Relaxed structures: P21/c SrBiO3(011) on P63mc InN(10-10)

1 cell of SrBiO3(011) on 3 of InN(10-10), with [100] along [0001]; the film is strained by +1.6% and −3.6% in the plane and +1.2% along its normal. The learned potential PET-MAD placed the film on the substrate, for up to three pairs of terminations. DFT then relaxed up to 6 Å on each side of the interface, with the rest of the substrate held and the rest of the film rigid, and the same atoms of each slab alone.

The interface (20 Bi, 48 In, 48 N, 60 O and 20 Sr atoms), relaxed in r2SCAN+rVV10:
196
Lattice="0 5.723 0 -10.6212 0 0 0 0 64" pbc="T T F"
N -8.852 3.538 7.678
N -5.312 3.538 7.678
N -1.771 3.538 7.678
In -8.853 5.551 7.967
In -5.313 5.551 7.967
In -1.772 5.551 7.967
In -7.081 2.881 8.609
In -3.54 2.881 8.609
In 0 2.881 8.609
N -7.083 0.724 8.693
N -3.542 0.724 8.693
N -0.002 0.724 8.693
N -7.081 3.559 10.726
N -3.541 3.559 10.726
N -0.001 3.559 10.726
In -7.082 5.714 10.794
In -3.542 5.714 10.794
In -0.001 5.714 10.794
In -8.851 2.888 11.743
In -5.311 2.888 11.743
In -1.771 2.888 11.743
N -8.852 0.715 11.754
N -5.312 0.715 11.754
N -1.772 0.715 11.754
In -8.851 0.011 13.799
In -5.311 0.011 13.799
In -1.77 0.011 13.799
N -8.851 3.566 13.799
N -5.311 3.566 13.799
N -1.77 3.566 13.799
N -7.081 0.705 14.821
N -3.54 0.705 14.821
N 0 0.705 14.821
In -7.081 2.872 14.821
In -3.54 2.872 14.821
In 0 2.872 14.821
In -7.081 0.011 16.865
In -3.54 0.011 16.865
In 0 0.011 16.865
N -7.081 3.566 16.865
N -3.54 3.566 16.865
N 0 3.566 16.865
N -8.851 0.705 17.887
N -5.311 0.705 17.887
N -1.77 0.705 17.887
In -8.851 2.872 17.887
In -5.311 2.872 17.887
In -1.77 2.872 17.887
In -8.851 0.011 19.931
In -5.311 0.011 19.931
In -1.77 0.011 19.931
N -8.851 3.566 19.931
N -5.311 3.566 19.931
N -1.77 3.566 19.931
N -7.081 0.705 20.953
N -3.54 0.705 20.953
N 0 0.705 20.953
In -7.081 2.872 20.953
In -3.54 2.872 20.953
In 0 2.872 20.953
In -7.081 0.011 22.997
In -3.54 0.011 22.997
In 0 0.011 22.997
N -7.081 3.566 22.997
N -3.54 3.566 22.997
N 0 3.566 22.997
N -8.851 0.705 24.019
N -5.311 0.705 24.019
N -1.77 0.705 24.019
In -8.851 2.872 24.019
In -5.311 2.872 24.019
In -1.77 2.872 24.019
N -8.82 3.575 26.045
In -8.81 0.015 26.06
In -5.33 0.031 26.073
In -1.767 0.005 26.06
N -5.36 3.58 26.073
N -1.775 3.556 26.075
In -10.575 2.853 27.006
In -3.592 2.873 27.034
N -10.604 0.69 27.051
N -7.079 0.709 27.123
N -3.53 0.712 27.052
In -7.107 2.875 27.154
In -3.611 0.044 29.12
N -10.555 3.517 29.077
N -3.588 3.596 29.118
In -10.475 5.697 29.077
In -7.029 0.062 29.235
N -7.226 3.599 29.207
In -1.764 2.687 29.679
N -1.741 0.654 30.078
In -5.434 2.944 30.119
N -5.252 0.832 30.155
N -8.824 0.555 30.262
In -8.914 2.667 30.27
Bi -1.388 4.801 31.802
O -5.507 3.574 32.151
O -9.275 3.033 32.335
Sr -3.816 1.761 32.557
Sr -8.163 5.251 32.718
O -0.072 0.068 33.03
O -3.045 5.261 33.003
O -1.47 2.906 33.099
O -5.904 0.647 33.319
Bi -10.375 2.03 33.9
Bi -5.032 4.65 33.926
O -4.147 2.949 34.685
O -8.789 0.967 34.784
O -6.896 4.146 34.85
Sr -1.646 4.723 35.065
O -10.047 3.567 35.3
O -1.143 1.335 35.422
Sr -6.493 1.774 35.448
O -4.238 5.694 35.648
Bi -8.488 4.739 36.366
Bi -3.149 1.87 36.455
O -1.983 3.724 37.208
Sr -10.445 2.001 37.414
O -5.161 2.461 37.549
O -6.989 0.206 37.745
O -8.111 2.953 37.805
Sr -4.723 4.86 37.989
O -10.173 5.324 37.961
O -2.396 0.74 38.262
Bi -6.666 1.899 38.952
Bi -1.355 4.761 38.951
O -0.314 3.061 39.642
O -3.159 4.207 39.944
Sr -8.611 4.658 39.915
O -5.217 0.851 40.102
O -6.346 3.594 40.159
O -8.167 1.341 40.36
Sr -2.885 1.802 40.489
O -0.735 0.073 40.695
Bi -10.158 1.897 41.465
Bi -4.847 4.761 41.464
O -8.966 3.724 42.233
Sr -6.807 2.001 42.439
O -1.522 2.461 42.574
O -3.35 0.206 42.769
O -4.473 2.953 42.829
Sr -1.084 4.86 43.013
O -6.534 5.324 42.986
O -9.379 0.74 43.286
Bi -3.027 1.899 43.977
Bi -8.337 4.761 43.975
O -7.296 3.061 44.667
Sr -4.973 4.658 44.94
O -10.141 4.207 44.968
O -1.578 0.851 45.127
O -2.708 3.594 45.183
O -4.528 1.341 45.385
Sr -9.868 1.802 45.513
O -7.718 0.073 45.72
Bi -6.519 1.897 46.489
Bi -1.208 4.761 46.489
O -5.327 3.724 47.257
Sr -3.168 2.001 47.463
O -8.505 2.461 47.598
O -10.333 0.206 47.794
O -0.834 2.953 47.854
Sr -8.066 4.86 48.038
O -2.896 5.324 48.01
O -5.74 0.74 48.311
Bi -10.01 1.899 49.002
Bi -4.699 4.761 49
O -3.658 3.061 49.692
O -6.503 4.207 49.993
Sr -1.334 4.658 49.964
O -8.561 0.851 50.151
O -9.69 3.594 50.208
O -0.89 1.341 50.409
Sr -6.229 1.802 50.538
O -4.079 0.073 50.744
Bi -8.174 4.765 51.45
Bi -2.917 1.875 51.522
O -1.504 3.665 52.329
Sr -10.11 2.061 52.451
O -4.808 2.414 52.601
O -6.78 0.2 52.82
O -7.767 2.921 52.778
O -9.882 5.417 53.087
O -2.226 0.699 53.344
Sr -4.467 4.795 53.315
Bi -6.361 1.896 54.025
Bi -1.029 4.82 54.02
O -10.222 3.336 54.829
Sr -8.016 4.713 54.779
O -5.937 3.585 55.026
O -2.606 4.079 55.044
O -5.117 0.693 55.074
O -8.16 1.33 55.383
Sr -3.032 1.739 55.407
O -0.655 0.534 55.709
Bi -9.885 1.929 56.319

The strained slab of P21/c SrBiO3(011) alone (20 Bi, 60 O and 20 Sr atoms), relaxed in r2SCAN+rVV10:
100
Lattice="0 5.723 0 -10.6212 0 0 0 0 38.4" pbc="T T F"
Bi -1.379 4.686 6.898
O -5.633 3.749 7.521
O -9.159 2.69 7.634
Sr -3.939 1.995 7.736
O -2.997 5.412 7.993
O -1.478 2.966 8.053
Sr -8.102 4.854 8.081
O -10.618 5.653 8.079
O -5.888 0.775 8.52
Bi -10.323 1.926 9.063
Bi -5.009 4.77 9.152
O -3.945 3.106 9.892
O -8.821 0.829 10.1
O -6.818 4.218 10.167
Sr -1.642 4.679 10.177
O -10.028 3.526 10.445
O -1.17 1.348 10.465
Sr -6.569 1.812 10.647
O -4.22 0.05 10.838
Bi -8.523 4.764 11.584
Bi -3.179 1.915 11.657
O -1.983 3.728 12.394
Sr -10.445 2.006 12.6
O -5.161 2.465 12.735
O -6.989 0.21 12.931
O -8.111 2.957 12.991
O -10.173 5.328 13.147
Sr -4.723 4.865 13.175
O -2.396 0.744 13.448
Bi -6.666 1.904 14.139
Bi -1.355 4.766 14.137
O -0.314 3.066 14.829
O -3.159 4.211 15.13
Sr -8.611 4.662 15.101
O -5.217 0.856 15.288
O -6.346 3.599 15.345
O -8.167 1.345 15.546
Sr -2.885 1.806 15.675
O -0.735 0.078 15.881
Bi -10.158 1.902 16.651
Bi -4.847 4.766 16.651
O -8.966 3.728 17.419
Sr -6.807 2.006 17.625
O -1.522 2.465 17.76
O -3.35 0.21 17.956
O -4.473 2.957 18.016
Sr -1.084 4.865 18.2
O -6.534 5.328 18.172
O -9.379 0.744 18.472
Bi -3.027 1.904 19.163
Bi -8.337 4.766 19.162
O -7.296 3.066 19.853
Sr -4.973 4.662 20.126
O -10.141 4.211 20.154
O -1.578 0.856 20.313
O -2.708 3.599 20.369
O -4.528 1.345 20.571
Sr -9.868 1.806 20.699
O -7.718 0.078 20.906
Bi -6.519 1.902 21.676
Bi -1.208 4.766 21.675
O -5.327 3.728 22.444
Sr -3.168 2.006 22.649
O -8.505 2.465 22.784
O -10.332 0.21 22.98
O -0.834 2.957 23.04
Sr -8.066 4.865 23.224
O -2.895 5.328 23.196
O -5.74 0.744 23.497
Bi -10.01 1.904 24.188
Bi -4.699 4.766 24.186
O -3.658 3.066 24.878
O -6.503 4.211 25.179
Sr -1.334 4.662 25.151
O -8.56 0.856 25.337
O -9.69 3.599 25.394
O -0.89 1.345 25.596
Sr -6.229 1.806 25.724
O -4.079 0.078 25.93
Bi -8.174 4.769 26.636
Bi -2.917 1.88 26.708
O -1.504 3.67 27.515
Sr -10.11 2.065 27.637
O -4.808 2.419 27.787
O -6.78 0.204 28.007
O -7.766 2.926 27.964
O -9.882 5.421 28.273
O -2.226 0.703 28.53
Sr -4.467 4.8 28.501
Bi -6.361 1.9 29.212
Bi -1.029 4.825 29.206
O -10.222 3.34 30.015
Sr -8.015 4.717 29.965
O -5.937 3.589 30.212
O -2.606 4.083 30.23
O -5.117 0.698 30.26
O -8.16 1.335 30.57
Sr -3.032 1.743 30.593
O -0.655 0.538 30.896
Bi -9.885 1.933 31.505
